Relaxed structures from a DFT study of HfCp(NMe2)3 adsorbed on bare Si(100), with buckled dimers (p(2×2))

They can include metastable forms and reference structures, such as a clean host or a free molecule. Learned potentials proposed many of the starting structures, and made any amorphous part.

A slab (C11H39HfN3Si56), relaxed in r2SCAN+rVV10 with the first 32 atoms held:
110
Lattice="10.8715 0 0 0 10.8715 0 0 0 33" pbc="T T F"
H 0.814 0.797 5.007
H 6.227 0.815 5
H 1.92 1.904 5.007
H 7.338 1.927 5
H 3.515 3.532 5.007
H 8.969 3.509 5
H 4.622 4.638 5.007
H 10.08 4.62 5
H 6.25 6.233 5.007
H 0.791 6.251 5
H 7.356 7.339 5.007
H 1.903 7.362 5
H 3.533 8.945 5
H 8.951 8.968 5.007
H 4.644 10.056 5
H 10.057 10.074 5.007
Si 0 0 5.929
Si 5.436 0 5.929
Si 2.718 2.718 5.929
Si 8.154 2.718 5.929
Si 0 5.436 5.929
Si 5.436 5.436 5.929
Si 2.718 8.154 5.929
Si 8.154 8.154 5.929
Si 4.077 1.359 7.287
Si 9.513 1.359 7.287
Si 1.359 4.077 7.287
Si 6.795 4.077 7.287
Si 4.077 6.795 7.287
Si 9.513 6.795 7.287
Si 1.359 9.513 7.287
Si 6.795 9.513 7.287
Si 2.724 0.003 8.648
Si 5.47 2.676 8.634
Si 10.847 2.756 8.65
Si 8.201 5.408 8.639
Si 2.676 5.462 8.643
Si 5.402 8.188 8.631
Si 8.144 0.006 8.652
Si 0.016 8.121 8.653
Si 1.355 1.395 9.947
Si 4.067 4.054 9.87
Si 6.813 6.812 9.865
Si 9.505 9.486 9.954
Si 6.816 1.349 10.085
Si 9.541 4.094 10.117
Si 1.321 6.774 10.111
Si 4.057 9.526 10.065
Si 5.465 5.411 11.103
Si 10.868 0.005 11.257
Si 2.701 2.787 11.274
Si 8.15 8.097 11.28
Si 2.691 8.17 11.448
Si 8.175 2.714 11.482
Si 5.439 10.857 11.464
Si 10.863 5.439 11.607
Si 4.146 6.67 12.526
Si 6.766 4.219 12.628
Si 4.041 1.44 12.712
Si 9.664 1.378 12.79
Si 6.801 9.395 12.761
Si 1.203 9.491 12.778
Si 1.478 4.022 12.871
Si 9.358 6.848 12.856
Si 1.972 0.697 13.486
Si 8.876 10.173 13.504
Si 4.91 3.372 13.766
Si 5.92 7.444 13.82
Si 3.328 5.07 14.004
Si 7.613 5.808 14.141
Si 0.467 2.308 14.209
Si 10.389 8.559 14.177
H 3.191 7.818 14.89
H 3.984 9.395 15.007
H 6.45 1.393 15.149
H 7.381 2.899 15.273
N 5.215 7.739 15.537
C 3.892 8.407 15.478
N 5.292 3.118 15.569
C 6.545 2.341 15.696
H 6.109 9.654 15.675
H 4.199 1.305 15.768
H 3.241 2.779 16.018
H 2.126 6.572 16.05
C 4.213 2.316 16.193
H 7.136 8.339 16.244
C 6.111 8.703 16.222
H 1.247 5.087 16.398
Hf 5.034 5.407 16.42
H 3.491 8.54 16.488
H 6.754 2.108 16.743
C 1.944 5.827 16.816
H 7.861 4.063 17.04
H 7.933 6.683 17.089
H 5.763 8.899 17.236
H 4.378 2.232 17.27
N 3.175 5.186 17.285
C 7.171 4.682 17.587
C 7.214 6.084 17.621
H 1.441 6.324 17.658
H 1.977 3.653 18.063
C 2.775 4.332 18.393
C 6.094 4.254 18.406
C 6.155 6.534 18.442
H 5.821 3.23 18.611
H 5.919 7.554 18.695
H 3.588 3.717 18.767
C 5.485 5.403 18.948
H 2.367 4.916 19.232
H 4.638 5.432 19.61

A slab (C11H39HfN3Si56), relaxed in r2SCAN+rVV10 with the first 32 atoms held:
110
Lattice="10.8715 0 0 0 10.8715 0 0 0 33" pbc="T T F"
H 0.814 0.797 5.007
H 6.227 0.815 5
H 1.92 1.904 5.007
H 7.338 1.927 5
H 3.515 3.532 5.007
H 8.969 3.509 5
H 4.622 4.638 5.007
H 10.08 4.62 5
H 6.25 6.233 5.007
H 0.791 6.251 5
H 7.356 7.339 5.007
H 1.903 7.362 5
H 3.533 8.945 5
H 8.951 8.968 5.007
H 4.644 10.056 5
H 10.057 10.074 5.007
Si 0 0 5.929
Si 5.436 0 5.929
Si 2.718 2.718 5.929
Si 8.154 2.718 5.929
Si 0 5.436 5.929
Si 5.436 5.436 5.929
Si 2.718 8.154 5.929
Si 8.154 8.154 5.929
Si 4.077 1.359 7.287
Si 9.513 1.359 7.287
Si 1.359 4.077 7.287
Si 6.795 4.077 7.287
Si 4.077 6.795 7.287
Si 9.513 6.795 7.287
Si 1.359 9.513 7.287
Si 6.795 9.513 7.287
Si 8.135 0.016 8.641
Si 5.468 2.681 8.638
Si 10.839 2.754 8.642
Si 8.167 5.429 8.647
Si 2.704 5.456 8.647
Si 0.042 8.114 8.643
Si 5.391 8.194 8.645
Si 2.74 10.849 8.644
Si 1.37 1.384 9.9
Si 4.09 4.064 9.906
Si 6.771 6.812 9.913
Si 9.537 9.508 9.898
Si 6.789 1.334 10.085
Si 9.506 4.096 10.088
Si 1.384 6.794 10.107
Si 4.053 9.508 10.111
Si 2.774 2.678 11.234
Si 5.439 5.426 11.235
Si 8.162 8.165 11.218
Si 0.073 10.83 11.201
Si 5.395 0.018 11.501
Si 8.136 2.726 11.459
Si 0.011 5.439 11.5
Si 2.712 8.147 11.556
Si 9.63 1.299 12.634
Si 1.481 3.982 12.713
Si 9.5 6.938 12.746
Si 6.76 9.378 12.725
Si 3.979 1.429 12.787
Si 6.623 4.034 12.759
Si 4.212 6.706 12.762
Si 1.284 9.619 12.797
Si 8.827 10.137 13.423
Si 7.44 6.099 13.451
Si 0.687 2.057 13.824
Si 3.385 4.747 13.882
Si 5.895 7.696 14.136
Si 10.422 8.635 14.143
Si 2.342 0.383 14.166
Si 5.031 3.026 14.206
H 9.228 3.483 14.301
H 1.061 6.284 14.837
H 2.52 7.273 14.835
H 10.367 4.704 14.855
C 9.847 3.788 15.151
C 1.953 6.536 15.412
N 10.82 2.71 15.493
H 9.14 1.422 15.578
N 2.781 5.318 15.637
H 10.664 0.662 16.038
H 9.185 4.007 15.987
C 10.079 1.581 16.116
H 4.37 6.662 16.077
H 4.784 4.953 16.221
H 1.647 7.005 16.345
C 4.001 5.688 16.414
Hf 1.657 3.654 16.644
H 2.861 0.222 17.08
H 4.981 1.644 17.245
H 9.85 1.779 17.165
N 3 2.314 17.236
H 10.432 6.109 17.234
H 1.338 1.009 17.383
H 4.801 3.37 17.502
H 3.805 5.737 17.487
C 2.402 1.051 17.633
C 4.357 2.404 17.729
C 0.095 5.371 17.817
H 9.53 3.688 17.961
C 10.502 4.095 18.185
H 2.015 6.392 18.277
C 1.398 5.512 18.351
H 2.507 0.893 18.717
H 4.385 2.239 18.818
C 0.639 3.443 18.93
C 1.735 4.327 19.041
H 0.585 2.446 19.341
H 2.667 4.125 19.548

A slab (C11H39HfN3Si56), relaxed in r2SCAN+rVV10 with the first 32 atoms held:
110
Lattice="10.8715 0 0 0 10.8715 0 0 0 33" pbc="T T F"
H 0.814 0.797 5.007
H 6.227 0.815 5
H 1.92 1.904 5.007
H 7.338 1.927 5
H 3.515 3.532 5.007
H 8.969 3.509 5
H 4.622 4.638 5.007
H 10.08 4.62 5
H 6.25 6.233 5.007
H 0.791 6.251 5
H 7.356 7.339 5.007
H 1.903 7.362 5
H 3.533 8.945 5
H 8.951 8.968 5.007
H 4.644 10.056 5
H 10.057 10.074 5.007
Si 0 0 5.929
Si 5.436 0 5.929
Si 2.718 2.718 5.929
Si 8.154 2.718 5.929
Si 0 5.436 5.929
Si 5.436 5.436 5.929
Si 2.718 8.154 5.929
Si 8.154 8.154 5.929
Si 4.077 1.359 7.287
Si 9.513 1.359 7.287
Si 1.359 4.077 7.287
Si 6.795 4.077 7.287
Si 4.077 6.795 7.287
Si 9.513 6.795 7.287
Si 1.359 9.513 7.287
Si 6.795 9.513 7.287
Si 8.143 0.011 8.642
Si 5.48 2.675 8.636
Si 10.829 2.762 8.65
Si 2.708 5.448 8.644
Si 8.161 5.429 8.646
Si 0.051 8.101 8.635
Si 2.731 10.863 8.642
Si 5.393 8.193 8.652
Si 1.363 1.392 9.909
Si 4.106 4.06 9.896
Si 6.768 6.803 9.924
Si 9.538 9.482 9.883
Si 6.811 1.345 10.091
Si 9.486 4.105 10.099
Si 1.378 6.772 10.101
Si 4.05 9.533 10.1
Si 2.717 2.757 11.233
Si 8.159 8.159 11.224
Si 0.018 10.856 11.194
Si 5.416 5.435 11.251
Si 5.428 0.016 11.496
Si 8.136 2.73 11.501
Si 0 5.429 11.51
Si 2.725 8.143 11.51
Si 9.668 1.35 12.689
Si 6.788 9.382 12.741
Si 1.196 9.489 12.749
Si 4.056 1.509 12.753
Si 1.424 3.984 12.752
Si 6.633 4.081 12.795
Si 4.197 6.745 12.761
Si 9.511 6.942 12.758
Si 1.988 0.692 13.432
Si 8.849 10.181 13.445
Si 7.443 6.156 13.487
Si 3.181 5.005 13.991
Si 0.448 2.278 14.106
Si 4.862 3.242 14.166
Si 5.869 7.723 14.165
Si 10.397 8.616 14.206
H 8.48 2.279 14.85
H 2.966 7.61 15.209
H 7.172 1.179 15.273
N 2.737 5.551 15.58
H 4.967 10.647 15.623
C 8 1.768 15.695
H 1.369 7.157 15.833
C 2.445 6.936 15.891
H 8.74 1.068 16.118
H 2.724 1.172 16.153
H 2.333 3.608 16.266
H 6.113 5.095 16.294
H 0.975 4.727 16.431
C 4.743 0.296 16.545
H 9.127 4.074 16.48
C 2.071 4.644 16.492
N 7.52 2.728 16.661
C 3.561 1.029 16.824
Hf 5.519 2.669 16.817
H 2.777 7.176 16.911
H 4.906 6.128 17.033
C 8.59 3.497 17.248
C 5.691 5.401 17.267
H 2.371 4.854 17.526
C 5.574 0.355 17.685
H 9.332 2.847 17.733
H 6.497 5.904 17.817
H 6.547 10.77 17.787
N 5.17 4.248 17.993
H 8.197 4.189 17.993
C 3.659 1.537 18.134
H 2.925 2.157 18.626
C 4.912 1.141 18.665
H 3.841 5.353 19.198
C 4.649 4.614 19.284
H 5.295 1.381 19.646
H 4.26 3.739 19.805
H 5.43 5.066 19.912

A slab (H16Si56), relaxed in r2SCAN+rVV10 with the first 32 atoms held:
72
Lattice="10.8715 0 0 0 10.8715 0 0 0 26" pbc="T T F"
H 0.814 0.797 5.007
H 6.227 0.815 5
H 1.92 1.904 5.007
H 7.338 1.927 5
H 3.515 3.532 5.007
H 8.969 3.509 5
H 4.622 4.638 5.007
H 10.08 4.62 5
H 6.25 6.233 5.007
H 0.791 6.251 5
H 7.356 7.339 5.007
H 1.903 7.362 5
H 3.533 8.945 5
H 8.951 8.968 5.007
H 4.644 10.056 5
H 10.057 10.074 5.007
Si 0 0 5.929
Si 5.436 0 5.929
Si 2.718 2.718 5.929
Si 8.154 2.718 5.929
Si 0 5.436 5.929
Si 5.436 5.436 5.929
Si 2.718 8.154 5.929
Si 8.154 8.154 5.929
Si 4.077 1.359 7.287
Si 9.513 1.359 7.287
Si 1.359 4.077 7.287
Si 6.795 4.077 7.287
Si 4.077 6.795 7.287
Si 9.513 6.795 7.287
Si 1.359 9.513 7.287
Si 6.795 9.513 7.287
Si 8.14 0.023 8.645
Si 5.462 2.7 8.644
Si 10.838 2.754 8.642
Si 8.186 5.407 8.642
Si 2.686 5.465 8.643
Si 0.034 8.118 8.642
Si 5.409 8.172 8.644
Si 2.732 10.849 8.645
Si 1.346 1.367 9.906
Si 4.073 4.088 9.907
Si 6.8 6.786 9.905
Si 9.526 9.505 9.907
Si 6.81 1.372 10.085
Si 9.523 4.09 10.109
Si 1.349 6.782 10.109
Si 4.061 9.5 10.085
Si 0 0 11.249
Si 2.675 2.761 11.218
Si 5.438 5.436 11.248
Si 8.197 8.111 11.217
Si 5.436 0.001 11.445
Si 8.159 2.724 11.51
Si -0.001 5.437 11.549
Si 2.713 8.149 11.51
Si 4.011 1.424 12.701
Si 6.86 9.447 12.7
Si 9.661 1.374 12.78
Si 1.445 3.99 12.783
Si 6.812 4.228 12.781
Si 4.064 6.647 12.78
Si 9.425 6.882 12.784
Si 1.21 9.497 12.78
Si 1.938 0.717 13.488
Si 4.72 3.497 13.486
Si 6.155 7.374 13.489
Si 8.934 10.153 13.487
Si 0.441 2.335 14.181
Si 3.102 4.994 14.177
Si 7.774 5.875 14.187
Si 10.431 8.535 14.182

The free adsorbate (C11H23HfN3), relaxed in r2SCAN+rVV10:
38
C11H23HfN3
Hf 0.202 0 0.253
C 0.909 0.105 2.702
C 1.429 -1.091 2.158
C 2.414 -0.747 1.199
C 2.495 0.662 1.146
C 1.561 1.189 2.072
H 0.133 0.181 3.447
H 1.131 -2.096 2.421
H 2.989 -1.442 0.606
H 3.141 1.236 0.499
H 1.375 2.234 2.268
C -2.807 0.691 0.384
N -1.726 -0.122 0.907
C -2.208 -0.986 1.962
H -3.61 0.067 -0.036
H -3.26 1.314 1.17
H -2.449 1.356 -0.403
H -1.41 -1.624 2.348
H -2.621 -0.412 2.807
H -3.01 -1.646 1.602
C -0.726 -2.588 -1.302
N 0.226 -1.518 -1.113
C 1.366 -1.663 -1.992
H -1.587 -2.452 -0.647
H -1.09 -2.622 -2.341
H -0.285 -3.575 -1.089
H 2.063 -0.828 -1.872
H 1.924 -2.595 -1.805
H 1.058 -1.678 -3.049
C -0.367 1.547 -2.261
N 0.285 1.644 -0.963
C 0.898 2.948 -0.829
H 0.349 1.706 -3.081
H -0.823 0.565 -2.398
H -1.156 2.307 -2.37
H 1.408 3.051 0.127
H 0.15 3.751 -0.898
H 1.633 3.13 -1.628
